Relaxed structures from a DFT study of Hg on Ge's site in Ge (Fd-3m); at the measured lattice

They can include metastable forms, forms that only their symmetry keeps from distorting, and reference structures, such as a clean host or a free molecule. Many lattices were held, and may come from another functional. Learned potentials proposed many of the starting structures, and made any amorphous part.

A supercell with the defect (215 Ge and 1 Hg atoms, charge -2), relaxed in r2SCAN:
216
Lattice="-16.9712 0.0001 0 -0.0001 16.9732 0 0 0 -16.9735" pbc="T T T"
Ge -16.266 0.701 -16.266
Ge -10.598 0.716 -16.265
Ge -4.949 0.706 -16.265
Ge -13.436 3.536 -16.264
Ge -7.786 3.528 -16.266
Ge -2.119 3.542 -16.268
Ge -4.968 6.347 -16.278
Ge -16.266 6.388 -16.269
Ge -10.607 6.365 -16.265
Ge -13.459 9.197 -16.268
Ge -7.772 9.196 -16.268
Ge -10.613 12.021 -16.266
Ge -4.927 12.021 -16.271
Ge -2.119 14.828 -16.269
Ge -13.417 14.87 -16.275
Ge -7.778 14.851 -16.264
Ge -2.149 9.167 -16.238
Ge -16.238 12.05 -16.226
Ge -12.02 2.123 -14.851
Ge -6.361 2.123 -14.852
Ge -0.706 2.124 -14.854
Ge -14.857 4.961 -14.861
Ge -9.19 4.953 -14.852
Ge -3.534 4.958 -14.853
Ge -12.029 7.79 -14.862
Ge -6.356 7.78 -14.853
Ge -9.19 10.61 -14.854
Ge -6.354 13.43 -14.862
Ge -9.191 16.267 -14.851
Ge -3.525 16.258 -14.862
Ge -0.74 7.772 -14.842
Ge -14.831 10.649 -14.835
Ge -3.544 10.576 -14.843
Ge -12.023 13.441 -14.849
Ge -0.667 13.456 -14.835
Ge -14.845 16.264 -14.849
Ge -16.265 9.199 -13.46
Ge -2.117 12.021 -13.46
Ge -13.436 0.707 -13.437
Ge -7.777 0.706 -13.437
Ge -2.123 0.706 -13.438
Ge -16.263 3.538 -13.437
Ge -10.608 3.538 -13.437
Ge -4.947 3.538 -13.44
Ge -2.109 6.347 -13.419
Ge -13.439 6.368 -13.44
Ge -7.776 6.367 -13.44
Ge -10.608 9.193 -13.438
Ge -4.968 9.206 -13.419
Ge -13.411 12.013 -13.411
Ge -7.777 12.024 -13.437
Ge -4.947 14.848 -13.441
Ge -16.273 14.876 -13.41
Ge -10.607 14.85 -13.437
Ge -14.847 2.123 -12.024
Ge -9.191 2.123 -12.024
Ge -3.535 2.123 -12.026
Ge -0.709 4.936 -12.008
Ge -12.023 4.954 -12.026
Ge -6.361 4.954 -12.026
Ge -14.857 7.79 -12.033
Ge -9.191 7.779 -12.026
Ge -3.535 7.78 -12.03
Ge -12.001 10.611 -12.004
Ge -6.378 10.606 -12.009
Ge -0.704 10.611 -12.037
Ge -14.845 13.441 -12.024
Ge -9.191 13.439 -12.024
Ge -3.526 13.43 -12.034
Ge -12.022 16.266 -12.023
Ge -6.36 16.265 -12.027
Ge -0.704 16.286 -12.005
Ge -16.263 0.717 -10.596
Ge -10.608 0.706 -10.608
Ge -4.95 0.706 -10.61
Ge -13.435 3.537 -10.609
Ge -7.777 3.537 -10.61
Ge -2.122 3.528 -10.6
Ge -16.263 6.365 -10.61
Ge -10.608 6.365 -10.61
Ge -4.948 6.367 -10.611
Ge -13.437 9.192 -10.609
Ge -7.787 9.194 -10.601
Ge -2.12 9.196 -10.615
Ge -16.265 12.021 -10.612
Ge -10.597 12.024 -10.596
Ge -4.95 12.024 -10.611
Ge -13.437 14.85 -10.605
Ge -7.778 14.852 -10.61
Ge -2.123 14.85 -10.609
Ge -12.022 2.121 -9.194
Ge -6.363 2.123 -9.195
Ge -0.708 2.122 -9.194
Ge -14.848 4.952 -9.195
Ge -9.192 4.952 -9.195
Ge -3.535 4.953 -9.196
Ge -12.021 7.779 -9.195
Ge -6.362 7.78 -9.196
Ge -0.706 7.782 -9.196
Ge -14.851 10.608 -9.193
Ge -9.192 10.607 -9.195
Ge -3.533 10.609 -9.196
Ge -12.023 13.437 -9.191
Ge -6.363 13.439 -9.196
Ge -0.707 13.436 -9.194
Ge -14.85 16.264 -9.191
Ge -9.193 16.265 -9.194
Ge -3.537 16.267 -9.196
Ge -13.437 0.703 -7.776
Ge -7.779 0.706 -7.779
Ge -2.123 0.716 -7.788
Ge -16.263 3.524 -7.789
Ge -10.608 3.536 -7.779
Ge -4.95 3.538 -7.779
Ge -13.437 6.364 -7.779
Ge -7.777 6.365 -7.779
Ge -2.123 6.365 -7.778
Ge -16.266 9.193 -7.773
Ge -10.599 9.192 -7.788
Ge -4.95 9.192 -7.779
Ge -13.439 12.022 -7.774
Ge -7.791 12.024 -7.789
Ge -2.122 12.021 -7.773
Ge -16.266 14.848 -7.774
Ge -10.611 14.85 -7.776
Ge -4.951 14.851 -7.78
Ge -14.85 2.118 -6.363
Ge -9.193 2.121 -6.364
Ge -3.536 2.123 -6.366
Ge -0.704 4.932 -6.385
Ge -12.022 4.951 -6.364
Ge -6.36 4.955 -6.364
Ge -14.846 7.777 -6.362
Ge -9.191 7.778 -6.366
Ge -3.526 7.79 -6.357
Ge -12.006 10.603 -6.381
Ge -6.383 10.611 -6.385
Ge -0.708 10.608 -6.353
Ge -14.862 13.425 -6.352
Ge -9.196 13.437 -6.363
Ge -3.539 13.441 -6.363
Ge -12.026 16.261 -6.36
Ge -6.364 16.266 -6.365
Ge -0.712 16.282 -6.381
Ge -4.951 0.708 -4.95
Ge -7.778 3.537 -4.951
Ge -16.273 6.338 -4.974
Ge -13.416 9.202 -4.969
Ge -4.978 12.014 -4.976
Ge -2.114 14.871 -4.97
Ge -16.265 0.701 -4.947
Ge -10.611 0.703 -4.95
Ge -13.437 3.532 -4.949
Ge -2.123 3.536 -4.949
Ge -10.607 6.364 -4.95
Ge -4.946 6.368 -4.947
Ge -7.779 9.192 -4.95
Ge -2.119 9.196 -4.927
Ge -16.272 12.015 -4.922
Ge -10.613 12.022 -4.947
Ge -13.444 14.844 -4.943
Ge -7.782 14.85 -4.95
Ge -0.666 7.764 -3.554
Ge -3.553 10.65 -3.555
Ge -12.023 2.118 -3.536
Ge -6.363 2.124 -3.538
Ge -0.707 2.121 -3.535
Ge -14.846 4.951 -3.54
Ge -9.191 4.952 -3.538
Ge -3.525 4.961 -3.529
Ge -12.023 7.776 -3.54
Ge -6.354 7.79 -3.529
Ge -14.841 10.568 -3.545
Ge -9.193 10.608 -3.535
Ge -12.035 13.425 -3.524
Ge -6.364 13.441 -3.54
Ge -0.748 13.446 -3.545
Ge -14.862 16.252 -3.524
Ge -9.196 16.264 -3.536
Ge -3.539 16.264 -3.541
Ge -13.439 0.701 -2.12
Ge -7.791 0.717 -2.123
Ge -2.122 0.701 -2.12
Ge -16.266 3.539 -2.12
Ge -10.597 3.523 -2.123
Ge -4.95 3.538 -2.123
Ge -13.41 6.337 -2.113
Ge -7.776 6.365 -2.123
Ge -2.117 6.388 -2.12
Ge -16.236 9.155 -2.147
Ge -10.614 9.193 -2.12
Ge -4.927 9.198 -2.121
Ge -13.464 12.015 -2.115
Ge -7.776 12.021 -2.12
Ge -2.162 12.051 -2.148
Ge -16.272 14.823 -2.115
Ge -10.613 14.848 -2.12
Ge -4.977 14.877 -2.113
Ge -14.85 2.121 -0.707
Ge -9.192 2.123 -0.706
Ge -3.533 2.124 -0.708
Ge -12 4.932 -0.709
Ge -6.378 4.937 -0.705
Ge -0.704 4.965 -0.709
Ge -14.829 7.762 -0.748
Ge -9.19 7.782 -0.709
Ge -3.544 7.772 -0.675
Ge -12.032 10.608 -0.707
Ge -6.35 10.611 -0.71
Hg -0.703 10.615 -0.711
Ge -14.841 13.445 -0.666
Ge -9.193 13.436 -0.707
Ge -3.552 13.457 -0.748
Ge -12.006 16.281 -0.702
Ge -6.383 16.287 -0.71
Ge -0.707 16.255 -0.707
